Relaxed structures from a DFT study of an O vacancy near the interface of amorphous Al2O3 on amorphous InGa3Zn2O8

They can include metastable forms and reference structures, such as a clean host or a free molecule. Learned potentials proposed many of the starting structures, and made any amorphous part.

A reaction's end (Al52Ga30HIn10O157Zn20, charge +1), relaxed in HSE06:
270
Lattice="11 0 0 0 11 0 0 0 25.3497" pbc="T T T"
Ga 8.358 3.934 0.215
O 7.848 9.369 0.223
O 0.268 9.909 0.279
In 2.534 3.905 0.392
Zn 7.495 0.313 0.688
Zn 3.584 0.672 0.667
O 5.591 7.196 0.676
Ga 9.57 9.098 0.915
Ga 5.537 5.252 0.957
Ga 3.452 7.343 0.988
O 3.679 5.47 1.122
O 8.934 5.495 1.123
O 5.783 3.197 1.198
In 10.962 6.203 1.211
O 1.512 7.721 1.178
O 8.977 2.857 1.589
Zn 10.925 2.892 1.634
O 0.327 1.004 1.748
O 2.955 2.303 1.658
O 3.27 10.104 1.735
Zn 1.421 9.694 1.889
O 8.957 10.555 2.132
O 6.251 0.366 2.196
O 0.707 4.502 2.327
O 9.853 7.809 2.312
Ga 6.02 2.113 2.621
Zn 8.275 6.402 2.735
O 5.97 5.529 2.799
O 3.936 7.808 2.777
Ga 10.25 0.411 3.133
O 7.241 7.986 3.132
Zn 8.686 3.646 3.275
Ga 2.797 2.024 3.441
Ga 5.606 7.29 3.406
Ga 3.849 9.861 3.442
In 7.267 10.004 3.438
O 0.341 9.857 3.586
O 4.617 2.558 3.853
Zn 4.734 4.595 3.905
O 0.901 6.755 3.92
O 7.25 2.465 3.95
Ga 10.667 8.104 3.951
O 2.889 0.36 4.123
Ga 1.209 4.835 4.056
O 9.939 1.852 4.308
O 8.68 5.233 4.283
Zn 2.765 7.14 4.292
O 5.413 9.697 4.373
O 1.713 2.95 4.561
O 3.045 5.215 4.623
O 8.58 10.685 4.926
O 2.954 8.908 5.03
Zn 1.6 10.334 5.064
Ga 8.232 1.516 5.237
O 5.152 7.17 5.234
Ga 5.412 2.444 5.563
O 5.851 4.252 5.631
O 10.008 8.066 5.648
O 0.439 4.702 5.786
Zn 10.644 2.906 5.863
Ga 4.621 8.839 5.97
O 6.564 1.132 6.101
In 7.777 4.946 6.147
In 2.367 3.891 6.477
Zn 4.769 5.802 6.518
O 8.663 2.867 6.551
Zn 10.691 6.346 6.557
O 3.979 2.457 6.745
In 9.009 9.572 6.661
O 0.623 10.399 6.673
O 4.517 10.431 6.996
O 7.014 9.147 7.182
O 0.914 2.488 7.443
O 9.119 5.72 7.445
Ga 6.288 10.832 7.437
O 1.173 7.145 7.527
Zn 1.659 0.688 7.623
O 3.414 5.149 7.697
Ga 0.827 8.872 7.736
O 6.298 5.839 7.764
O 4.213 8.018 7.8
O 8.727 0.266 8.011
Ga 4.421 1.98 8.456
O 10.094 9.063 8.53
In 8.028 2.24 8.561
Zn 2.758 6.734 8.648
O 6.112 1.252 8.707
In 6.159 7.799 8.731
Ga 3.864 9.768 8.662
O 3.144 0.774 8.885
O 2.051 9.517 8.899
Ga 0.359 2.684 9.225
Ga 5.594 4.818 9.193
Zn 8.913 5.117 9.234
O 9.653 3.183 9.578
O 7.226 4.006 9.574
O 5.516 9.741 9.561
Ga 9.605 10.814 9.644
O 0.191 0.852 9.747
O 4.465 3.353 9.675
O 1.554 3.906 9.907
O 7.848 7.456 9.867
Ga 9.605 7.939 9.926
O 4.955 6.317 10.036
Zn 1.891 0.042 10.309
O 10.199 6.267 10.265
O 8.25 0.883 10.531
Zn 6.289 0.235 10.611
O 2.225 6.914 10.695
Ga 3.051 3.335 10.875
O 9.849 9.458 11.044
In 0.773 5.382 11.227
H 7.591 4.398 11.346
O 2.949 9.807 11.315
O 2.373 1.724 11.518
Zn 7.599 6.751 11.632
In 9.194 2.312 11.721
Ga 4.22 6.46 11.733
Ga 2.132 8.339 11.943
O 5.28 1.02 12.039
O 3.394 4.733 12.042
O 8.054 4.899 12.049
O 10.808 3.544 12.127
O 5.879 7.117 12.405
Zn 3.686 0.122 12.513
Ga 1.093 1.446 12.862
Ga 9.832 9.087 12.899
O 8.411 7.923 13.014
O 0.575 8.277 13.012
O 10.261 1.028 13.053
O 3.374 7.51 13.053
O 7.641 2.619 13.2
Ga 5.764 2.298 13.291
O 0.68 5.611 13.306
O 1.976 10.973 13.539
Ga 6.64 8.34 13.579
Zn 4.197 4.071 13.698
Al 8.088 4.257 13.728
O 6.564 10.114 13.74
Al 0.204 4.022 13.869
O 1.4 2.745 14.047
Al 0.729 7.024 14.302
O 9.587 3.948 14.589
O 9.811 9.913 14.558
O 7.511 5.59 14.742
Ga 9.713 0.75 14.851
Al 3.743 7.502 14.855
O 4.242 5.691 14.96
O 5.572 1.489 15.086
O 5.81 7.628 15.131
O 3.464 9.306 15.119
Al 2.11 10.457 15.199
Al 6.497 10.973 15.23
O 2.111 6.803 15.321
O 10.361 7.214 15.368
O 3.284 3.463 15.596
Al 5.895 5.82 15.628
O 8.115 0.482 15.842
Al 1.601 2.538 15.847
O 0.834 4.289 15.838
Al 8.753 6.512 15.789
Al 2.564 5.133 15.872
O 10.673 1.885 16.008
O 2.393 0.964 16.054
O 8.35 8.234 16.134
Al 10.078 8.902 16.062
O 0.79 9.631 16.082
Al 4.814 2.727 16.171
Al 9.918 3.579 16.414
O 5.898 4.141 16.418
O 5.841 9.864 16.46
Al 6.681 8.274 16.731
Al 4.191 9.37 16.752
O 9.07 5.168 16.908
O 8.211 2.877 16.982
O 4.131 7.644 17.013
O 6.822 6.384 17.129
Al 7.408 4.412 17.347
Al 8.059 1.221 17.482
O 2.658 5.311 17.616
O 3.021 10.211 17.644
O 4.436 1.971 17.677
O 1.679 2.591 17.783
Al 1.293 9.627 17.808
Al 2.818 1.044 17.928
O 10.302 9.106 18.085
O 10.452 3.49 18.21
Al 2.968 6.975 18.159
O 6.652 0.61 18.334
O 1.516 7.961 18.267
O 9.488 0.803 18.436
Al 1.306 4.344 18.387
Al 0.051 1.808 18.493
O 6.926 8.539 18.464
O 1.029 0.225 18.569
O 0.229 5.739 18.598
Al 7.355 6.836 18.924
Al 9.571 5.07 18.964
Al 10.866 7.436 18.972
O 7.613 4.795 19.064
O 9.102 6.876 19.06
Al 5.261 1.556 19.219
Al 9.577 10.255 19.325
Al 6.482 10.056 19.424
O 4.81 9.363 19.625
O 3.521 0.943 19.67
O 3.577 6.792 19.781
O 6.084 2.914 20.134
O 1.989 4.261 20.093
O 6.067 6.443 20.08
O 0.584 1.912 20.221
O 8.091 10.093 20.208
Al 1.091 0.172 20.467
Al 6.244 4.703 20.529
O 5.836 0.464 20.624
Al 5.01 7.841 20.621
O 2.194 9.754 20.574
O 9.879 4.719 20.682
O 0.282 7.503 20.689
Al 3.875 10.466 20.672
Al 3.05 5.506 20.842
O 10.555 10.331 20.752
Al 1.399 3.033 21.249
O 4.473 4.592 21.387
Al 6.684 1.819 21.487
Al 0.147 5.832 21.549
Al 1.823 8.166 21.534
O 6.363 8.637 21.535
O 1.904 6.269 21.934
O 3.69 8.233 21.866
Al 7.724 9.598 21.877
O 8.354 2.359 21.973
O 7.28 4.886 22.03
Al 8.964 4.224 22.147
O 1.1 0.424 22.257
O 2.775 2.452 22.253
O 0.507 3.992 22.391
O 4.007 10.947 22.47
Al 10.726 10.193 22.579
Al 4.229 3.377 22.651
O 9.201 9.069 22.705
O 7.212 0.118 22.838
O 5.715 2.441 22.842
O 9.879 6.038 22.777
Al 2.57 0.826 23.038
O 0.917 8.851 23.034
Al 6.652 5.78 23.435
O 5.091 6.424 23.374
Al 8.541 1.384 23.466
Al 9.332 7.486 23.537
Al 4.288 7.934 23.472
Al 5.473 10.832 23.502
O 10.037 0.487 23.864
O 9.323 3.767 23.939
O 7.658 7.129 24.014
Al 0.088 3.972 24.064
O 5.472 9.163 24.104
O 4.114 3.485 24.408
O 2.966 8.037 24.634
O 2.148 0.549 24.687
Al 5.764 2.599 24.768
O 6.687 4.602 24.825
Al 1.135 8.408 24.778
O 5.179 0.863 24.903
O 7.58 1.92 24.863
O 0.97 5.153 25.005
O 10.344 7.722 24.978
Al 6.644 8.202 25.035
O 0.565 2.596 25.061
Al 0.44 0.758 25.22
